Relaxed structures from a DFT study of these cases:
- (cyclopentadienyl)tris(dimethylamido)hafnium adsorbed on a full inhibitor layer of acetylacetone (enol) (bound by Hacac + NH2* → C5H7O2* + NH3; 3.4 per nm²) on amorphous Si3N4 with 4.3 NH2 and 4.3 NH per nm²
- the reaction [C5H7O2]* + HfCp(NMe2)3 → NMe2* + [C5H7O2]Hf(C5H5)(NMe2)2 (HfCp(NMe2)3 = (cyclopentadienyl)tris(dimethylamido)hafnium) at a full inhibitor layer of acetylacetone (enol) (bound by Hacac + NH2* → C5H7O2* + NH3; 3.4 per nm²) on amorphous Si3N4 with 4.3 NH2 and 4.3 NH per nm²
- the reaction N-H* + HfCp(NMe2)3 → N-Hf(C5H5)(NMe2)2* + HNMe2 (HfCp(NMe2)3 = (cyclopentadienyl)tris(dimethylamido)hafnium) at a full inhibitor layer of acetylacetone (enol) (bound by Hacac + NH2* → C5H7O2* + NH3; 3.4 per nm²) on amorphous Si3N4 with 4.3 NH2 and 4.3 NH per nm²
- (cyclopentadienyl)tris(dimethylamido)hafnium adsorbed on a full inhibitor layer of acetylacetone (enol) (bound by Hacac + NH2* → C5H7O2* + NH3; 3.4 per nm²), less one molecule per cell, on amorphous Si3N4 with 4.3 NH2 and 4.3 NH per nm²
- the reaction N-H* + HfCp(NMe2)3 → N-Hf(C5H5)(NMe2)2* + HNMe2 (HfCp(NMe2)3 = (cyclopentadienyl)tris(dimethylamido)hafnium) at a full inhibitor layer of acetylacetone (enol) (bound by Hacac + NH2* → C5H7O2* + NH3; 3.4 per nm²), less one molecule per cell, on amorphous Si3N4 with 4.3 NH2 and 4.3 NH per nm²
- the reaction [C5H7O2]* + HfCp(NMe2)3 → NMe2* + [C5H7O2]Hf(C5H5)(NMe2)2 (HfCp(NMe2)3 = (cyclopentadienyl)tris(dimethylamido)hafnium) at a full inhibitor layer of acetylacetone (enol) (bound by Hacac + NH2* → C5H7O2* + NH3; 3.4 per nm²), less one molecule per cell, on amorphous Si3N4 with 4.3 NH2 and 4.3 NH per nm²

They can include metastable forms and reference structures, such as a clean host or a free molecule. Learned potentials proposed many of the starting structures, and made any amorphous part.

A slab (C31H71HfN45O8Si31), relaxed in r2SCAN+rVV10 with the first 39 atoms held:
187
Lattice="10.7284 0 0 0.5929 10.8538 0 0 0 30" pbc="T T F"
H 2.188 4.547 6
H 5.754 2.33 6.18
H 10.494 4.261 6.169
H 3.997 7.335 6.398
H 6.981 8.052 6.418
H 3.483 2.948 6.589
H 6.258 10.457 6.727
H 5.228 4.859 6.786
Si 1.007 4.577 6.898
H 1.956 8.568 7.009
H 10.335 1.802 7.178
N 3.734 6.919 7.282
Si 5.192 1.868 7.478
N 3.711 2.662 7.536
N 8.811 6.255 7.483
H 2.967 10.382 7.474
N 5.474 0.144 7.553
H 8.732 0.884 7.606
H 11.187 8.916 7.608
N 0.959 6.191 7.706
Si 7.428 7.49 7.714
N 8.138 0.096 7.828
Si 4.791 5.75 7.882
Si 2.231 7.385 7.867
N 10.335 8.554 8.019
N 1.193 3.546 8.275
Si 10.277 6.88 8.401
N 3.258 10.443 8.433
Si 10.619 2.415 8.501
N 6.178 6.616 8.522
Si 6.697 0.455 8.707
N 6.376 2.136 8.839
Si 2.889 3.427 8.774
Si 9.291 9.658 8.783
Si 8.696 4.95 8.914
N 7.897 8.588 8.904
N 9.094 3.269 8.985
N 3.942 4.813 9.137
N 2.371 7.853 9.543
N 0.546 1.134 9.549
Si 2.266 0.798 9.615
Si 3.489 9.265 9.638
Si 7.494 3.025 9.839
N 9.794 5.967 9.783
N 7.275 4.739 9.897
N 3.066 2.276 10.009
N 4.988 8.64 10.021
Si 6.646 8.921 10.043
Si 6.427 6.2 10.215
N 7.116 10.531 10.347
N 9.661 10.517 10.309
Si 3.933 5.096 10.824
N 3.433 10.57 10.809
Si 10.541 0.262 10.889
Si 1.97 7.072 11.106
N 7.046 7.587 11.093
N 5.015 6.29 11.244
N 2.316 5.34 11.321
N 7.769 2.433 11.45
Si 10.03 5.753 11.443
Si 8.446 10.346 11.509
Si 3.664 2.45 11.624
N 4.654 3.792 11.604
Si 4.711 7.954 11.635
N 0.981 9.688 11.627
N 11.111 7.055 11.731
N 10.519 4.105 11.76
N 3.042 7.989 12.141
N 4.755 1.269 12.195
N 10.498 1.366 12.243
Si 9.426 2.77 12.272
Si 1.415 4.224 12.33
Si 4.397 10.7 12.267
Si 10.658 8.567 12.419
N 8.977 8.861 12.355
Si 6.451 1.714 12.534
H 5.103 4.063 12.468
N 8.734 6.03 12.526
Si 7.94 7.514 12.515
N 2.223 2.706 12.607
N 5.289 9.274 12.612
N 7.432 0.388 12.912
Si 2.16 9.353 12.862
Si 1.267 1.369 13.207
H 8.537 5.276 13.184
N 2.95 10.836 13.316
H 5.332 9.084 13.617
O 6.261 2.861 13.734
H 3.639 6.048 13.731
H 7.766 10.65 13.692
N 9.037 3.294 13.84
O 1.161 4.862 13.877
O 7.026 7.589 13.919
N 0.884 8.763 13.875
H 3.749 4.322 14.148
H 8.493 2.695 14.44
H 9.769 3.729 14.399
C 3.44 5.308 14.509
H 6.215 5.209 14.551
H 1.024 8.038 14.568
O 0.662 1.591 14.737
C 1.994 5.256 14.836
O 5.503 0.259 14.875
H 9.371 8.543 14.931
C 6.245 3.13 15.039
H 9.363 6.782 15.014
H 10.273 10.5 14.995
O 4.486 8.126 15.14
C 7.447 7.702 15.188
H 3.243 1.619 15.338
C 6.571 4.552 15.345
H 8.989 1.186 15.414
H 7.657 4.673 15.411
H 4.021 5.564 15.387
C 8.911 7.687 15.425
C 9.167 0.184 15.797
C 5.577 0.872 15.943
H 2.543 3.138 15.901
C 1.223 1.483 15.953
C 5.975 2.255 16.045
H 8.816 10.554 16.047
C 2.582 2.063 16.087
O 10.05 4.761 16.081
C 1.548 5.58 16.08
C 6.574 7.802 16.221
C 5.13 7.887 16.161
H 6.147 4.858 16.299
H 9.129 7.753 16.488
C 10.944 5.41 16.623
H 2.295 5.971 16.757
C 10.027 0.247 17.017
C 0.578 0.913 17.002
H 6.013 2.679 17.04
H 2.988 1.895 17.082
H 4.806 10.577 17.1
C 5.203 0.168 17.222
H 7.016 7.782 17.211
H 3.362 7.865 17.371
H 6.496 10.198 17.373
C 4.423 7.653 17.473
H 8.559 2.505 17.748
H 4.566 6.614 17.791
H 10.91 7.161 17.849
C 10.71 6.09 17.949
H 1.087 0.918 17.959
H 5.212 0.814 18.098
O 10.214 10.554 18.059
H 9.689 5.925 18.286
H 4.847 8.275 18.266
H 2.458 9.614 18.361
H 10.634 3.373 18.69
H 0.676 5.713 18.704
H 7.519 1.481 18.753
C 8.217 2.32 18.783
H 7.658 3.223 19.09
H 1.137 8.742 19.145
H 7.773 9.991 19.078
C 2.02 9.353 19.342
H 2.808 0.757 19.5
H 9.63 8.138 19.567
N 9.316 2.046 19.67
C 10.228 3.168 19.694
H 2.759 8.723 19.864
H 9.726 4.091 20.032
C 8.241 9.812 20.031
N 1.684 10.528 20.105
C 9.237 8.842 20.285
C 2.289 0.417 20.417
H 0.332 2.975 20.373
Hf 9.853 0.228 20.479
H 2.052 1.294 21.019
H 3.613 10.659 20.972
C 8.021 10.539 21.222
H 6.747 0.514 21.348
C 9.631 8.966 21.639
H 9.152 2.795 22.126
H 10.385 8.377 22.14
N 10.484 1.176 22.205
C 8.88 10.016 22.215
H 1.674 10.485 22.732
C 9.781 2.267 22.843
C 0.555 0.472 23.186
H 8.969 10.375 23.229
H 10.48 2.991 23.289
H 1.306 1.133 23.646
H 9.132 1.913 23.664
H 10.666 0.077 24.013

A slab (C31H71HfN45O8Si31), relaxed in r2SCAN+rVV10 with the first 39 atoms held:
187
Lattice="10.7284 0 0 0.5929 10.8538 0 0 0 30" pbc="T T F"
H 2.188 4.547 6
H 5.754 2.33 6.18
H 10.494 4.261 6.169
H 3.997 7.335 6.398
H 6.981 8.052 6.418
H 3.483 2.948 6.589
H 6.258 10.457 6.727
H 5.228 4.859 6.786
Si 1.007 4.577 6.898
H 1.956 8.568 7.009
H 10.335 1.802 7.178
N 3.734 6.919 7.282
Si 5.192 1.868 7.478
N 3.711 2.662 7.536
N 8.811 6.255 7.483
H 2.967 10.382 7.474
N 5.474 0.144 7.553
H 8.732 0.884 7.606
H 11.187 8.916 7.608
N 0.959 6.191 7.706
Si 7.428 7.49 7.714
N 8.138 0.096 7.828
Si 4.791 5.75 7.882
Si 2.231 7.385 7.867
N 10.335 8.554 8.019
N 1.193 3.546 8.275
Si 10.277 6.88 8.401
N 3.258 10.443 8.433
Si 10.619 2.415 8.501
N 6.178 6.616 8.522
Si 6.697 0.455 8.707
N 6.376 2.136 8.839
Si 2.889 3.427 8.774
Si 9.291 9.658 8.783
Si 8.696 4.95 8.914
N 7.897 8.588 8.904
N 9.094 3.269 8.985
N 3.942 4.813 9.137
N 2.371 7.853 9.543
Si 2.265 0.798 9.614
N 0.544 1.133 9.551
Si 3.489 9.264 9.637
Si 7.494 3.025 9.839
N 9.794 5.967 9.783
N 7.276 4.739 9.897
N 3.069 2.274 10.006
N 4.988 8.64 10.018
Si 6.647 8.921 10.043
Si 6.428 6.201 10.215
N 7.116 10.532 10.347
N 9.66 10.513 10.314
Si 3.934 5.097 10.825
N 3.431 10.571 10.806
Si 10.54 0.259 10.893
Si 1.971 7.073 11.107
N 7.049 7.587 11.09
N 5.017 6.291 11.244
N 2.319 5.342 11.327
Si 10.03 5.753 11.444
N 7.772 2.433 11.45
Si 8.442 10.344 11.515
Si 3.669 2.452 11.62
N 4.661 3.792 11.599
Si 4.713 7.955 11.633
N 0.978 9.688 11.639
N 11.111 7.055 11.732
N 10.521 4.106 11.762
N 3.044 7.99 12.14
N 4.755 1.269 12.202
N 10.503 1.367 12.247
Si 9.429 2.77 12.273
Si 1.415 4.227 12.336
Si 4.397 10.701 12.259
Si 10.656 8.564 12.427
N 8.974 8.86 12.369
Si 6.452 1.721 12.535
H 5.102 4.061 12.468
N 8.735 6.032 12.529
Si 7.935 7.514 12.519
N 2.231 2.71 12.6
N 5.295 9.281 12.603
N 7.42 0.388 12.917
Si 2.162 9.346 12.867
Si 1.282 1.371 13.196
H 8.535 5.274 13.18
N 2.953 10.832 13.311
H 5.316 9.08 13.607
O 6.232 2.853 13.738
H 7.751 10.656 13.701
N 9.036 3.29 13.839
H 3.608 6.041 13.784
O 1.151 4.846 13.889
O 6.993 7.586 13.902
N 0.89 8.746 13.881
H 3.749 4.308 14.16
H 8.477 2.712 14.446
H 9.762 3.731 14.402
H 6.179 5.228 14.451
C 3.422 5.279 14.545
H 1.036 8.01 14.561
O 0.713 1.624 14.732
C 1.977 5.199 14.873
C 6.312 3.174 15.03
O 4.403 8.153 15.044
H 9.327 8.469 14.998
H 10.434 10.387 15.034
O 5.629 0.268 15.066
H 9.082 1.087 15.144
H 9.259 6.71 15.077
C 7.365 7.688 15.186
C 6.58 4.622 15.263
H 7.66 4.787 15.308
H 3.3 1.328 15.376
H 4.004 5.523 15.428
C 8.821 7.628 15.475
C 9.239 0.163 15.696
H 2.792 2.959 15.822
C 1.269 1.48 15.941
H 8.879 10.541 15.92
C 5.868 0.916 16.088
C 2.686 1.902 16.076
C 6.194 2.326 16.084
O 10.017 4.704 16.09
C 1.53 5.473 16.129
C 5.019 7.946 16.09
H 6.162 4.952 16.211
C 6.457 7.813 16.187
H 9.003 7.677 16.546
C 10.919 5.314 16.664
H 2.28 5.835 16.82
C 9.966 0.424 16.969
C 0.553 1.001 16.992
H 3.048 1.741 17.089
H 6.319 2.792 17.055
H 6.871 7.8 17.188
H 3.217 8.033 17.249
C 4.27 7.801 17.393
H 6.017 10.127 17.379
C 5.811 0.284 17.451
H 8.861 2.669 17.826
H 4.377 6.777 17.769
H 6.811 0.255 17.906
H 10.847 7.031 17.943
O 9.404 0.089 18.034
H 1.022 1.008 17.969
C 10.683 5.951 18.011
H 5.187 0.876 18.127
H 4.687 8.45 18.168
H 9.674 5.744 18.361
H 9.103 8.912 18.622
H 0.912 9.255 18.559
H 2.562 9.9 18.573
H 0.671 5.58 18.747
C 8.966 2.752 18.897
H 7.374 8.824 19.009
H 0.42 3.117 19.138
C 1.71 9.609 19.215
C 8.385 8.928 19.444
H 6.888 2.435 19.64
C 10.173 3.005 19.588
C 7.925 2.654 19.846
H 2.057 8.749 19.815
H 8.548 8.027 20.061
N 1.264 10.689 20.055
N 8.504 10.136 20.215
Hf 9.488 0.638 20.316
H 2.609 0.652 20.318
H 6.451 10.198 20.72
C 1.758 0.263 20.908
C 9.88 3.056 20.967
C 8.488 2.835 21.127
C 7.446 10.193 21.201
H 2.747 10.288 21.518
H 1.435 1.049 21.592
H 6.936 0.236 21.816
H 10.594 3.224 21.759
H 10.435 9.163 21.852
H 7.467 9.325 21.88
H 7.951 2.799 22.062
N 9.657 0.351 22.368
C 10.476 9.815 22.727
H 0.732 9.674 23.202
H 9.546 2.2 23.381
H 9.72 9.459 23.444
C 9.698 1.14 23.573
H 10.665 1.035 24.095
H 8.926 0.821 24.294

A slab (C31H71HfN45O8Si31), relaxed in r2SCAN+rVV10 with the first 39 atoms held:
187
Lattice="10.7284 0 0 0.5929 10.8538 0 0 0 30" pbc="T T F"
H 2.188 4.547 6
H 5.754 2.33 6.18
H 10.494 4.261 6.169
H 3.997 7.335 6.398
H 6.981 8.052 6.418
H 3.483 2.948 6.589
H 6.258 10.457 6.727
H 5.228 4.859 6.786
Si 1.007 4.577 6.898
H 1.956 8.568 7.009
H 10.335 1.802 7.178
N 3.734 6.919 7.282
Si 5.192 1.868 7.478
N 3.711 2.662 7.536
N 8.811 6.255 7.483
H 2.967 10.382 7.474
N 5.474 0.144 7.553
H 8.732 0.884 7.606
H 11.187 8.916 7.608
N 0.959 6.191 7.706
Si 7.428 7.49 7.714
N 8.138 0.096 7.828
Si 4.791 5.75 7.882
Si 2.231 7.385 7.867
N 10.335 8.554 8.019
N 1.193 3.546 8.275
Si 10.277 6.88 8.401
N 3.258 10.443 8.433
Si 10.619 2.415 8.501
N 6.178 6.616 8.522
Si 6.697 0.455 8.707
N 6.376 2.136 8.839
Si 2.889 3.427 8.774
Si 9.291 9.658 8.783
Si 8.696 4.95 8.914
N 7.897 8.588 8.904
N 9.094 3.269 8.985
N 3.942 4.813 9.137
N 2.371 7.853 9.543
N 0.546 1.132 9.547
Si 2.267 0.798 9.613
Si 3.49 9.264 9.636
Si 7.495 3.026 9.838
N 9.794 5.967 9.786
N 7.275 4.739 9.896
N 3.07 2.274 10.005
N 4.988 8.639 10.018
Si 6.647 8.92 10.044
Si 6.427 6.2 10.216
N 7.117 10.531 10.348
N 9.661 10.514 10.311
Si 3.93 5.1 10.824
N 3.435 10.571 10.804
Si 10.545 0.254 10.887
Si 1.966 7.078 11.11
N 7.05 7.586 11.092
N 5.014 6.293 11.244
N 2.313 5.345 11.324
N 7.773 2.435 11.45
Si 10.026 5.754 11.449
Si 8.445 10.347 11.511
Si 3.668 2.454 11.618
N 4.657 3.796 11.601
Si 4.708 7.957 11.634
N 0.982 9.68 11.626
N 11.107 7.056 11.742
N 10.513 4.109 11.778
N 3.042 7.992 12.144
N 4.758 1.272 12.193
N 10.506 1.36 12.239
Si 9.433 2.761 12.278
Si 1.415 4.23 12.338
Si 4.4 10.704 12.259
Si 10.656 8.57 12.432
N 8.972 8.863 12.366
Si 6.455 1.722 12.53
H 5.092 4.067 12.472
N 8.726 6.031 12.533
Si 7.933 7.518 12.522
N 2.227 2.712 12.594
N 5.297 9.281 12.602
N 7.431 0.393 12.915
Si 2.16 9.355 12.868
Si 1.277 1.373 13.196
H 8.527 5.287 13.197
N 2.957 10.839 13.305
H 5.326 9.088 13.607
O 6.236 2.859 13.736
H 3.63 6.044 13.738
H 7.749 10.655 13.69
N 9.047 3.207 13.87
O 1.167 4.859 13.891
O 7.005 7.592 13.92
N 0.881 8.783 13.882
H 3.757 4.325 14.184
H 9.762 3.686 14.416
H 8.626 2.502 14.46
H 6.247 5.205 14.512
C 3.439 5.314 14.529
H 1.001 8.102 14.621
O 0.739 1.62 14.746
H 10.084 10.849 14.801
O 5.552 0.265 14.94
C 1.993 5.248 14.856
C 6.332 3.137 15.03
H 9.358 8.472 14.971
H 9.288 6.713 15.064
O 4.443 8.171 15.08
H 3.377 1.818 15.214
C 7.4 7.697 15.197
C 6.628 4.57 15.312
H 7.712 4.707 15.369
H 4.021 5.589 15.402
C 8.858 7.635 15.464
C 9.293 0.133 15.866
C 1.425 1.283 15.863
C 5.724 0.887 15.991
H 9.168 1.205 16.029
C 2.703 2.015 16.053
C 6.164 2.258 16.058
H 2.501 3.089 16.073
O 10.055 4.707 16.095
C 1.545 5.549 16.107
C 5.066 7.98 16.124
H 8.976 10.451 16.139
C 6.503 7.836 16.211
H 6.205 4.882 16.265
H 9.074 7.706 16.527
C 0.963 0.362 16.734
C 10.956 5.323 16.665
C 11.039 10.462 16.683
H 2.289 5.945 16.785
H 3.191 1.731 16.982
H 6.281 2.686 17.046
H 6.93 7.819 17.207
H 5.026 10.592 17.228
C 5.413 0.212 17.307
H 3.287 8.193 17.309
C 4.317 7.862 17.434
O 10.915 9.441 17.358
H 6.731 10.267 17.476
H 1.598 0.115 17.575
H 4.324 6.815 17.759
H 10.879 6.968 18.04
H 8.165 1.029 18.093
C 10.744 5.88 18.053
H 5.43 0.895 18.155
H 4.806 8.43 18.228
H 10.404 2.46 18.355
H 9.749 5.623 18.412
H 0.765 5.479 18.742
H 8.535 9.825 18.701
C 8.439 1.612 18.957
C 9.619 2.377 19.093
H 8.927 8.158 19.077
H 2.576 1.146 19.253
H 2.687 9.62 19.275
C 8.56 9.099 19.511
H 7.527 8.919 19.86
C 7.677 1.755 20.144
C 2.032 1.242 20.207
H 1.608 2.247 20.248
C 2.178 9.76 20.241
N 1.009 0.233 20.347
H 1.403 8.994 20.31
H 6.732 1.274 20.355
C 9.593 2.986 20.369
N 9.416 9.544 20.589
Hf 9.771 0.493 20.833
H 10.354 3.629 20.787
H 2.787 1.166 21.007
C 8.392 2.605 21.017
H 2.923 9.58 21.033
H 9.984 7.582 21.142
C 9.531 8.486 21.579
H 8.089 2.902 22.01
H 8.543 8.191 21.968
H 10.148 8.804 22.42
N 9.966 0.489 22.863
H 1.323 0.459 23.018
H 7.874 0.483 23.095
C 0.443 0.518 23.659
C 8.785 0.536 23.698
H 0.517 1.436 24.263
H 8.738 1.458 24.301
H 1.069 10.525 24.362
H 9.351 10.542 24.401

A slab (C20H48N42O8Si31), relaxed in r2SCAN+rVV10 with the first 39 atoms held:
149
Lattice="10.7284 0 0 0.5929 10.8538 0 0 0 27.5" pbc="T T F"
H 2.188 4.547 6
H 5.754 2.33 6.18
H 10.494 4.261 6.169
H 3.997 7.335 6.398
H 6.981 8.052 6.417
H 3.483 2.948 6.589
H 6.258 10.457 6.727
H 5.228 4.859 6.786
Si 1.007 4.577 6.898
H 1.956 8.568 7.009
H 10.335 1.802 7.178
N 3.734 6.919 7.282
Si 5.192 1.868 7.478
N 3.711 2.662 7.536
N 8.811 6.255 7.483
H 2.967 10.382 7.474
N 5.474 0.144 7.553
H 8.732 0.884 7.605
H 11.187 8.916 7.608
N 0.959 6.191 7.706
Si 7.428 7.49 7.714
N 8.138 0.096 7.828
Si 4.791 5.75 7.882
Si 2.231 7.385 7.867
N 10.335 8.554 8.019
N 1.193 3.546 8.275
Si 10.277 6.88 8.401
N 3.258 10.443 8.433
Si 10.619 2.415 8.501
N 6.178 6.616 8.522
Si 6.697 0.455 8.707
N 6.376 2.136 8.839
Si 2.889 3.427 8.774
Si 9.291 9.658 8.783
Si 8.696 4.95 8.914
N 7.897 8.588 8.904
N 9.094 3.269 8.985
N 3.942 4.813 9.137
N 2.371 7.853 9.543
Si 2.265 0.798 9.611
N 0.544 1.133 9.552
Si 3.489 9.264 9.635
Si 7.496 3.026 9.838
N 9.793 5.967 9.788
N 7.276 4.738 9.897
N 3.071 2.273 10.003
N 4.988 8.638 10.016
Si 6.647 8.92 10.043
Si 6.427 6.2 10.215
N 7.116 10.531 10.349
N 9.661 10.512 10.316
Si 3.93 5.101 10.823
N 3.432 10.571 10.8
Si 10.546 0.251 10.894
Si 1.963 7.079 11.11
N 7.055 7.584 11.087
N 5.015 6.293 11.244
N 2.312 5.345 11.321
N 7.777 2.435 11.45
Si 10.023 5.756 11.452
Si 8.442 10.345 11.516
Si 3.668 2.454 11.617
N 4.657 3.796 11.598
Si 4.704 7.956 11.632
N 0.98 9.678 11.635
N 11.104 7.057 11.744
N 10.51 4.11 11.784
N 3.04 7.991 12.142
N 4.757 1.272 12.199
N 10.511 1.357 12.25
Si 4.396 10.703 12.249
Si 9.437 2.758 12.284
Si 1.416 4.23 12.337
Si 10.652 8.569 12.44
N 8.967 8.864 12.376
Si 6.457 1.726 12.526
H 5.087 4.065 12.472
N 8.726 6.035 12.541
Si 7.926 7.519 12.523
N 2.228 2.711 12.59
N 5.302 9.287 12.588
N 7.424 0.394 12.919
Si 2.16 9.349 12.876
Si 1.286 1.372 13.203
H 8.529 5.294 13.207
N 2.961 10.833 13.302
H 5.322 9.087 13.59
O 6.213 2.848 13.737
H 7.749 10.66 13.701
H 3.663 5.972 13.753
N 9.054 3.187 13.88
O 1.176 4.859 13.888
O 6.966 7.59 13.9
N 0.877 8.779 13.89
H 3.763 4.252 14.202
H 9.749 3.703 14.417
H 6.243 5.223 14.404
H 8.661 2.472 14.476
C 3.457 5.245 14.543
H 0.997 8.094 14.625
O 0.797 1.622 14.77
H 9.531 0.104 14.859
C 2.008 5.208 14.863
C 6.383 3.179 15.01
O 4.346 8.142 14.968
H 9.253 8.524 15.01
O 5.69 0.264 15.115
H 3.469 1.703 15.142
H 9.218 6.767 15.119
C 6.635 4.63 15.229
C 7.308 7.712 15.189
H 7.714 4.797 15.294
H 4.038 5.515 15.418
C 8.758 7.681 15.501
C 9.345 0.158 15.933
C 1.515 1.225 15.851
C 2.833 1.892 16.012
O 10.026 4.8 16.045
C 4.943 8.042 16.04
C 6.02 0.925 16.101
C 6.339 2.331 16.073
H 2.682 2.972 16.093
C 1.562 5.505 16.115
H 9.211 1.214 16.182
H 6.197 4.97 16.165
C 6.373 7.853 16.169
H 9.04 10.45 16.181
C 10.951 5.354 16.642
H 8.949 7.762 16.568
C 1.051 0.301 16.718
C 11.1 10.444 16.703
H 2.314 5.862 16.806
H 3.346 1.537 16.903
H 6.527 2.8 17.032
H 3.118 8.334 17.133
H 6.769 7.863 17.177
C 4.167 8.127 17.336
O 10.965 9.423 17.376
H 6.536 10.076 17.398
H 1.718 0.004 17.519
C 6.063 0.298 17.476
H 4.26 7.19 17.895
H 7.002 0.533 17.982
C 10.736 5.924 18.023
H 10.875 7.01 17.996
H 4.577 8.91 17.979
H 5.258 0.712 18.092
H 9.733 5.686 18.372
H 0.748 5.527 18.722

A slab (C26H66HfN46O6Si31), relaxed in r2SCAN+rVV10 with the first 39 atoms held:
176
Lattice="10.7284 0 0 0.5929 10.8538 0 0 0 30" pbc="T T F"
H 2.188 4.547 6
H 5.754 2.33 6.18
H 10.494 4.261 6.169
H 3.997 7.335 6.398
H 6.981 8.052 6.418
H 3.483 2.948 6.589
H 6.258 10.457 6.727
H 5.228 4.859 6.786
Si 1.007 4.577 6.898
H 1.956 8.568 7.009
H 10.335 1.802 7.178
N 3.734 6.919 7.282
Si 5.192 1.868 7.478
N 3.711 2.662 7.536
N 8.811 6.255 7.483
H 2.967 10.382 7.474
N 5.474 0.144 7.553
H 8.732 0.884 7.606
H 11.187 8.916 7.608
N 0.959 6.191 7.706
Si 7.428 7.49 7.714
N 8.138 0.096 7.828
Si 4.791 5.75 7.882
Si 2.231 7.385 7.867
N 10.335 8.554 8.019
N 1.193 3.546 8.275
Si 10.277 6.88 8.401
N 3.258 10.443 8.433
Si 10.619 2.415 8.501
N 6.178 6.616 8.522
Si 6.697 0.455 8.707
N 6.376 2.136 8.839
Si 2.889 3.427 8.774
Si 9.291 9.658 8.783
Si 8.696 4.95 8.914
N 7.897 8.588 8.904
N 9.094 3.269 8.985
N 3.942 4.813 9.137
N 2.371 7.853 9.543
N 0.55 1.138 9.544
Si 2.268 0.796 9.613
Si 3.491 9.26 9.63
Si 7.498 3.024 9.846
N 9.781 5.978 9.792
N 7.275 4.739 9.895
N 3.067 2.271 10.01
N 4.985 8.625 10.002
Si 6.642 8.923 10.037
Si 6.427 6.197 10.217
N 7.105 10.534 10.335
N 9.65 10.545 10.296
Si 3.937 5.087 10.83
N 3.434 10.561 10.804
Si 10.533 0.27 10.875
Si 1.973 7.073 11.104
N 7.033 7.592 11.104
N 5.017 6.284 11.25
N 2.318 5.344 11.319
Si 10.021 5.766 11.449
N 7.791 2.45 11.461
Si 8.435 10.362 11.497
Si 3.664 2.448 11.63
N 4.647 3.787 11.607
Si 4.725 7.948 11.623
N 0.98 9.688 11.589
N 0.389 7.056 11.742
N 10.505 4.124 11.789
N 3.05 7.997 12.136
N 4.741 1.266 12.239
N 10.498 1.365 12.236
Si 9.43 2.772 12.288
Si 1.416 4.238 12.333
N 8.987 8.876 12.303
Si 4.385 10.707 12.258
Si 10.654 8.582 12.402
H 5.135 3.978 12.482
N 8.708 6.037 12.535
Si 7.956 7.544 12.516
Si 6.461 1.754 12.564
N 2.216 2.717 12.603
N 5.265 9.281 12.595
Si 2.148 9.366 12.828
N 7.386 0.366 12.899
Si 1.268 1.375 13.188
N 2.94 10.838 13.304
H 8.87 5.595 13.435
H 5.805 9.284 13.452
H 7.771 10.631 13.701
N 6.208 2.855 13.845
H 3.628 6.19 13.825
N 9.072 3.14 13.927
O 1.174 4.9 13.863
N 0.875 8.797 13.855
H 6.27 5.37 14.011
O 7.187 7.851 13.96
H 7.064 3.257 14.218
H 3.758 4.501 14.316
H 9.676 3.828 14.37
H 9.018 2.328 14.527
H 1.001 8.064 14.542
H 5.599 2.535 14.589
C 3.382 5.48 14.622
O 0.679 1.608 14.718
C 1.909 5.459 14.811
C 6.604 5.764 14.974
C 6.557 7.239 14.964
H 7.637 5.44 15.125
O 6.293 10.203 15.221
H 10.42 10.695 15.186
H 3.291 1.359 15.445
O 9.765 5.624 15.425
H 8.353 0.785 15.527
H 3.881 5.794 15.534
H 2.779 3.041 15.557
H 6.007 5.339 15.775
C 1.24 1.63 15.934
C 1.32 6.037 15.897
C 5.917 7.961 15.926
C 9.158 0.189 15.968
C 2.662 2.055 16.011
C 5.787 9.4 16.015
C 10.624 6.186 16.11
H 9.245 10.192 16.431
H 8.176 3.466 16.634
H 1.983 6.489 16.625
H 5.449 7.381 16.711
H 6.456 1.396 16.777
H 3.871 9.859 16.808
H 10.505 8.152 16.93
C 0.489 1.359 17.03
H 3.012 2.1 17.039
C 9.823 0.969 17.068
C 4.916 9.906 17.138
C 10.216 7.133 17.211
C 7.33 3.38 17.303
H 4.563 0.09 17.357
C 6.425 2.296 17.376
H 9.138 7.097 17.36
H 0.929 1.566 17.997
H 5.008 9.3 18.039
O 9.155 1.243 18.073
H 10.732 6.904 18.145
H 7.656 10.439 18.239
H 9.823 4.172 18.309
C 6.939 4.347 18.26
C 5.481 2.591 18.391
H 7.447 5.278 18.469
H 4.686 1.946 18.738
C 5.795 3.86 18.929
H 8.878 9.47 19.071
H 0.547 3.635 19.162
C 7.959 10.064 19.219
C 10.27 4.07 19.301
Hf 7.724 2.285 19.633
H 7.183 9.362 19.57
H 5.28 4.345 19.744
H 10.424 5.084 19.712
N 7.562 0.288 20.16
N 9.45 3.268 20.174
H 0.325 2.558 21.361
H 5.538 1.183 21.489
N 6.883 2.797 21.456
C 10.098 3.099 21.457
H 9.348 9.992 21.478
C 8.431 10.603 21.475
H 4.778 2.772 21.721
H 7.914 4.609 21.702
H 7.614 9.95 21.825
C 5.676 2.166 21.943
H 10.327 4.069 21.928
H 6.156 4.739 21.907
H 9.457 2.54 22.14
C 7.035 4.09 22.084
H 7.961 0.554 22.2
H 5.699 2.036 23.036
H 7.134 4.001 23.177
